Relaxed surfaces of CuLi2Te3Cs3 (Cmme)

Miller indices refer to the conventional cell with roughly a = 7.0 Å, b = 20.8 Å, c = 8.2 Å. A slab's termination, or an adsorbate's site, needn't be the most stable one. Unless it was free, the lattice is the bulk crystal's, which may come from another functional.

A (001) slab (12 Cs, 4 Cu, 8 Li and 12 Te atoms), relaxed in r2SCAN+rVV10:
36
Lattice="6.9558 0 0 -3.4779 10.4294 0 0 0 30.2358" pbc="T T F"
Cs 3.478 1.707 8.202
Cs 0 5.215 8.217
Cs 3.478 8.722 8.202
Te 0 1.617 9.641
Te 3.478 5.215 9.573
Te 0 8.813 9.641
Cu 1.739 0 10.998
Cu 5.217 0 10.998
Li 1.742 3.419 11.01
Li 5.213 3.419 11.01
Li -1.742 7.011 11.01
Li 1.742 7.011 11.01
Te 3.478 1.616 12.369
Te 0 5.215 12.438
Te 3.478 8.813 12.369
Cs 0 1.71 13.827
Cs 3.478 5.215 13.825
Cs 0 8.719 13.827
Cs 3.478 1.71 16.409
Cs 0 5.215 16.411
Cs 3.478 8.719 16.409
Te 3.478 5.215 17.798
Te 0 1.616 17.867
Te 0 8.813 17.867
Cu 1.739 0 19.238
Cu 5.217 0 19.238
Li 1.735 3.419 19.226
Li 5.22 3.419 19.226
Li -1.735 7.011 19.226
Li 1.735 7.011 19.226
Te 3.478 1.617 20.595
Te 3.478 8.813 20.595
Te 0 5.215 20.663
Cs 0 1.707 22.034
Cs 3.478 5.215 22.019
Cs 0 8.722 22.034

A (011) slab (18 Cs, 6 Cu, 12 Li and 18 Te atoms), relaxed in r2SCAN+rVV10:
54
Lattice="6.9558 0 0 0 22.419 0 0 0 30.5251" pbc="T T F"
Cs 3.478 0.537 8.275
Cs 0 19.609 9.433
Te 0 0.776 9.548
Li 1.421 2.896 10.458
Li 5.535 2.896 10.458
Cs 3.478 16.473 10.775
Te 3.478 20.327 10.782
Te 0 5.138 10.912
Cu 1.707 22.268 11.44
Cu 5.249 22.268 11.44
Cs 3.478 5.906 11.895
Te 3.478 1.949 12.018
Cs 0 13.264 12.002
Te 0 17.005 12.064
Li 1.728 19.168 12.766
Li 5.228 19.168 12.766
Cs 3.478 10.163 13.207
Te 0 21.358 13.338
Te 3.478 13.747 13.427
Cs 0 2.565 13.605
Li 1.726 15.888 14.072
Li 5.23 15.888 14.072
Cs 0 6.9 14.374
Te 0 10.728 14.553
Cs 3.478 21.835 14.702
Te 3.478 18.096 14.793
Cu 1.726 12.715 15.263
Cu 5.23 12.715 15.263
Te 3.478 7.334 15.733
Cs 3.478 3.596 15.823
Te 0 14.703 15.973
Cs 0 18.53 16.151
Li 1.726 9.543 16.454
Li 5.23 9.543 16.454
Cs 0 0.447 16.92
Te 3.478 11.683 17.098
Te 0 4.073 17.187
Cs 3.478 15.267 17.318
Li 1.728 6.263 17.759
Li 5.228 6.263 17.759
Te 3.478 1.063 18.507
Te 0 8.426 18.461
Cs 0 12.167 18.524
Cs 3.478 19.525 18.63
Cu 1.707 3.163 19.085
Cu 5.249 3.163 19.085
Te 0 20.293 19.613
Te 3.478 5.104 19.743
Cs 3.478 8.958 19.75
Li 1.421 0.116 20.067
Li 5.535 0.116 20.067
Te 0 2.236 20.977
Cs 0 5.822 21.093
Cs 3.478 2.474 22.25

A (021) slab (12 Cs, 4 Cu, 8 Li and 12 Te atoms), relaxed in r2SCAN+rVV10 with the first 14 atoms held:
36
Lattice="6.9558 0 0 -3.4779 13.2776 0 0 0 29.4282" pbc="T T F"
Cs 0 7.791 12.528
Cs 0 3.508 12.619
Te 3.478 8.619 13.729
Li -1.739 10.878 13.684
Li 1.739 10.878 13.684
Te 3.478 13.175 13.698
Cs 3.478 5.104 14.644
Cs 3.478 0.752 14.784
Te 0 6.078 15.731
Cu -1.739 8.192 15.801
Cu 1.739 8.192 15.801
Te 0 10.306 15.871
Cs 0 2.355 16.818
Cs 3.478 11.28 16.957
Cs 3.478 0.273 8.033
Te 0 0.586 9.192
Te 0 4.934 9.212
Cs 3.478 5.942 9.632
Cu 1.285 2.764 9.774
Cu 5.671 2.764 9.774
Cs 3.478 10.32 10.311
Te 3.478 2.62 11.21
Li 1.723 0.258 11.416
Li 5.233 0.258 11.416
Te 0 11.358 11.399
Li 1.724 5.546 17.93
Li 5.232 5.546 17.93
Te 3.478 7.758 17.863
Te 3.478 3.201 18.076
Cs 0 8.63 19.089
Cs 0 12.799 19.259
Li 1.436 2.793 19.941
Li 5.519 2.793 19.941
Te 0 0.51 20.032
Te 0 5.103 20.188
Cs 3.478 5.996 21.239

A (021) slab (12 Cs, 4 Cu, 8 Li and 12 Te atoms), relaxed in r2SCAN+rVV10:
36
Lattice="6.9558 0 0 -3.4779 13.2776 0 0 0 29.3802" pbc="T T F"
Cs 0 12.928 8.213
Te 0 0.278 9.399
Te 0 4.835 9.513
Li 1.424 2.555 9.681
Li 5.532 2.555 9.681
Cs 3.478 5.815 10.224
Cs 3.478 10.102 10.257
Te 3.478 2.087 11.447
Te 0 11.15 11.386
Cu -1.769 13.19 11.466
Cu 1.769 13.19 11.466
Cs 0 7.436 12.36
Cs 0 3.097 12.804
Te 3.478 8.259 13.528
Te 3.478 12.815 13.547
Li -1.74 10.56 13.592
Li 1.74 10.56 13.592
Cs 3.478 0.386 14.717
Cs 3.478 4.7 14.663
Te 0 5.548 15.833
Li -1.738 7.803 15.788
Li 1.738 7.803 15.788
Te 0 10.104 15.852
Cs 0 1.989 16.576
Cs 3.478 10.927 17.02
Te 3.478 2.998 17.933
Cu 1.709 5.173 17.914
Cu 5.246 5.173 17.914
Te 3.478 7.213 17.994
Cs 0 8.26 19.123
Cs 0 12.548 19.156
Li 1.424 2.53 19.699
Li 5.532 2.53 19.699
Te 0 0.25 19.867
Te 0 4.808 19.981
Cs 3.478 5.435 21.167

A (001) slab (18 Cs, 6 Cu, 12 Li and 18 Te atoms), relaxed in r2SCAN+rVV10 with the first 18 atoms held:
54
Lattice="6.9558 0 0 -3.4779 10.4294 0 0 0 38.453" pbc="T T F"
Cs 3.478 1.71 16.407
Cs 0 5.215 16.413
Cs 3.478 8.719 16.407
Te 3.478 5.215 17.794
Te 0 1.617 17.863
Te 0 8.812 17.863
Cu 1.739 0 19.226
Cu 5.217 0 19.226
Li 1.739 3.42 19.226
Li 5.217 3.42 19.226
Li -1.739 7.01 19.226
Li 1.739 7.01 19.226
Te 3.478 1.617 20.59
Te 3.478 8.812 20.59
Te 0 5.215 20.659
Cs 0 1.71 22.046
Cs 3.478 5.215 22.04
Cs 0 8.719 22.046
Cs 3.478 1.707 8.202
Cs 0 5.215 8.217
Cs 3.478 8.722 8.202
Te 0 1.617 9.641
Te 3.478 5.215 9.573
Te 0 8.813 9.641
Cu 1.739 0 10.998
Cu 5.217 0 10.998
Li 1.742 3.419 11.01
Li 5.213 3.419 11.01
Li -1.742 7.011 11.01
Li 1.742 7.011 11.01
Te 3.478 1.616 12.369
Te 0 5.215 12.438
Te 3.478 8.813 12.369
Cs 0 1.71 13.827
Cs 3.478 5.215 13.825
Cs 0 8.719 13.827
Cs 3.478 1.71 24.626
Cs 0 5.215 24.628
Cs 3.478 8.719 24.626
Te 3.478 5.215 26.015
Te 0 1.616 26.084
Te 0 8.813 26.084
Li 1.735 3.419 27.443
Li 5.22 3.419 27.443
Li -1.735 7.011 27.443
Li 1.735 7.011 27.443
Cu 1.739 0 27.455
Cu 5.217 0 27.455
Te 3.478 1.617 28.812
Te 3.478 8.813 28.812
Te 0 5.215 28.88
Cs 3.478 5.215 30.236
Cs 0 1.707 30.251
Cs 0 8.722 30.251
